Relaxed crystal structures

CoTeO3 (R-3), relaxed in r2SCAN+U+rVV10:
{"group": "R-3", "cell": {"a": 5.118, "c": 19.29}, "sites": [["Co", "6c", 0, 0, 0.3336], ["Te", "6c", 0, 0, 0.1035], ["O", "18f", 0.3307, 0.0005, 0.061]]}

Co2(SeO3)(TeO3) (R3), relaxed in r2SCAN+U+rVV10:
{"group": "R3", "cell": {"a": 5.044, "c": 18.748}, "sites": [["Co", "3a", 0, 0, 0.3343], ["Co", "3a", 0, 0, 0.6668], ["Te", "3a", 0, 0, 0.1083], ["Se", "3a", 0, 0, 0.9003], ["O", "9b", 0.3335, 0.0006, 0.0634], ["O", "9b", 0.6874, 0.9993, 0.937]]}

Co2(SeO3)(TeO3) (R-3), relaxed in r2SCAN+U+rVV10:
{"group": "R-3", "cell": {"a": 5.046, "c": 37.458}, "sites": [["Co", "6c", 0, 0, 0.0872], ["Co", "6c", 0, 0, 0.4209], ["Te", "6c", 0, 0, 0.7], ["Se", "6c", 0, 0, 0.8038], ["O", "18f", 0.6651, 0.0006, 0.7218], ["O", "18f", 0.3108, -0.0005, 0.7849]]}

Co2TiO3(TeO3) (P-3), relaxed in r2SCAN+U+rVV10:
{"group": "P-3", "cell": {"a": 5.076, "c": 11.175}, "sites": [["Ti", "2d", "1/3", "2/3", 0.0283], ["Co", "2c", 0, 0, 0.1918], ["Co", "2d", "2/3", "1/3", 0.2261], ["Te", "2d", "1/3", "2/3", 0.3883], ["O", "6g", 0.983, 0.3492, 0.0984], ["O", "6g", 0.6716, 0.989, 0.3141]]}

Co6Ta2O9(TeO3)2 (R32), relaxed in r2SCAN+U+rVV10:
{"group": "R32", "cell": {"a": 5.149, "c": 40.328}, "sites": [["Ta", "6c", 0, 0, 0.0378], ["Co", "6c", 0, 0, 0.3528], ["Co", "6c", 0, 0, 0.4241], ["Co", "6c", 0, 0, 0.7516], ["Te", "6c", 0, 0, 0.1369], ["O", "9d", 0.2866, 0, 0], ["O", "18f", 0.3249, 0.3415, 0.0579], ["O", "18f", 0.6766, 0.6675, 0.1165]]}

Co5Ta2Si2O14 (P-1), relaxed in r2SCAN+U+rVV10:
{"group": "P-1", "cell": {"a": 5.168, "b": 5.18, "c": 23.502, "alpha": 84.91, "beta": 98.86, "gamma": 119.57}, "sites": [["Co", "2i", 0.3408, 0.666, 0.0096], ["Co", "2i", 0.7428, 0.3259, 0.117], ["Co", "2i", 0.4548, 0.6515, 0.1838], ["Co", "2i", 0.5198, 0.6553, 0.3054], ["Co", "2i", 0.8661, 0.3047, 0.2954], ["Ta", "2i", 0.0555, -0.0081, 0.0856], ["Ta", "2i", 0.1459, -0.0109, 0.2167], ["Si", "2i", 0.6287, -0.0009, 0.4202], ["Si", "2i", 0.2827, 0.3371, 0.4212], ["O", "2i", 0.376, 0.3154, 0.0513], ["O", "2i", 0.7144, 0.0212, 0.0507], ["O", "2i", 1.011, 0.6538, 0.0508], ["O", "2i", 0.3867, -0.0103, 0.1514], ["O", "2i", 0.098, 0.2739, 0.1514], ["O", "2i", 0.813, 0.7058, 0.1501], ["O", "2i", 0.4886, 0.3239, 0.2523], ["O", "2i", 0.8205, 0.949, 0.2515], ["O", "2i", 0.1682, 0.65, 0.2479], ["O", "2i", 0.6098, -0.0014, 0.3505], ["O", "2i", 0.2231, 0.3634, 0.3514], ["O", "2i", 0.4091, 0.1074, 0.4384], ["O", "2i", 0.9707, 0.2204, 0.4472], ["O", "2i", 0.5286, 0.6649, 0.4448]]}

Co6Ta2Mo2O17 (R32), relaxed in r2SCAN+U+rVV10:
{"group": "R32", "cell": {"a": 5.154, "c": 42.706}, "sites": [["Ta", "6c", 0, 0, 0.0356], ["Co", "6c", 0, 0, 0.3516], ["Co", "6c", 0, 0, 0.4193], ["Co", "6c", 0, 0, 0.7474], ["Mo", "6c", 0, 0, 0.125], ["O", "9d", 0.2868, 0, 0], ["O", "18f", 0.3238, 0.3406, 0.0548], ["O", "18f", 0.6755, 0.6685, 0.1099], ["O", "6c", 0, 0, 0.1646]]}

Co2TaAsO6 (R-3), relaxed in r2SCAN+U+rVV10:
{"group": "R-3", "cell": {"a": 5.085, "c": 32.92}, "sites": [["Co", "6c", 0, 0, 0.675], ["Co", "6c", 0, 0, 0.412], ["Ta", "6c", 0, 0, 0.0648], ["As", "6c", 0, 0, 0.7967], ["O", "18f", 0.6614, 0.6909, 0.0361], ["O", "18f", 0.6945, 0.0364, 0.1044]]}

Co2TaAsO6 (P-3), relaxed in r2SCAN+U+rVV10:
{"group": "P-3", "cell": {"a": 5.088, "c": 10.804}, "sites": [["Co", "2d", "2/3", "1/3", 0.0254], ["Co", "2d", "1/3", "2/3", 0.2404], ["Ta", "2c", 0, 0, 0.1968], ["As", "2d", "2/3", "1/3", 0.3955], ["O", "6g", 0.6609, 0.6909, 0.1098], ["O", "6g", 0.6962, 0.0378, 0.3177]]}

Co2As2O5 (C2), relaxed in r2SCAN+U:
{"group": "C2", "cell": {"a": 9.389, "b": 9.392, "c": 8.143, "beta": 113.85}, "sites": [["Co", "2a", 0, 0, 0], ["Co", "2a", 0, 0.4733, 0], ["Co", "4c", 0.234, 0.2364, 0.9945], ["As", "4c", 0.1183, 0.2399, 0.3189], ["As", "4c", 0.1435, 0.993, 0.7259], ["O", "4c", 0.042, 0.3398, 0.8349], ["O", "4c", 0.1091, 0.8825, 0.8854], ["O", "4c", 0.1598, 0.1354, 0.1599], ["O", "4c", 0.1897, 0.5868, 0.1217], ["O", "4c", 0.2309, 0.8708, 0.6304]]}

Co2TaSbO6 (P-3), relaxed in r2SCAN+U+rVV10:
{"group": "P-3", "cell": {"a": 5.143, "c": 11.298}, "sites": [["Co", "2d", "2/3", "1/3", 0.024], ["Co", "2d", "1/3", "2/3", 0.2256], ["Ta", "2c", 0, 0, 0.1868], ["Sb", "2d", "2/3", "1/3", 0.3908], ["O", "6g", 0.6631, 0.6887, 0.1047], ["O", "6g", 0.694, 0.0169, 0.3048]]}

Co2TaSbO6 (R3), relaxed in r2SCAN+U+rVV10:
{"group": "R3", "cell": {"a": 5.424, "c": 13.675}, "sites": [["Co", "3a", 0, 0, 0.352], ["Co", "3a", 0, 0, 0.6357], ["Ta", "3a", 0, 0, 0.1368], ["Sb", "3a", 0, 0, 0.8626], ["O", "9b", 0.2572, -0.042, 0.237], ["O", "9b", 0.6722, 0.9698, 0.7404]]}

Co2TaSbO6 (P21), relaxed in r2SCAN+U+rVV10:
{"group": "P2_1", "cell": {"a": 5.361, "b": 5.534, "c": 7.677, "beta": 90.29}, "sites": [["Co", "2a", 0.7415, 0, 0.7418], ["Co", "2a", 0.2184, 0.9682, 0.4993], ["Ta", "2a", 0.7237, -0.0034, 0.2678], ["Sb", "2a", 0.2252, 0.0254, 0.0027], ["O", "2a", 0.3824, 0.4819, 0.9878], ["O", "2a", 0.1383, 0.588, 0.5041], ["O", "2a", 0.4139, 0.1569, 0.3147], ["O", "2a", 0.0622, 0.8204, 0.1991], ["O", "2a", 0.3969, 0.1768, 0.6808], ["O", "2a", 0.0903, 0.8021, 0.8065]]}
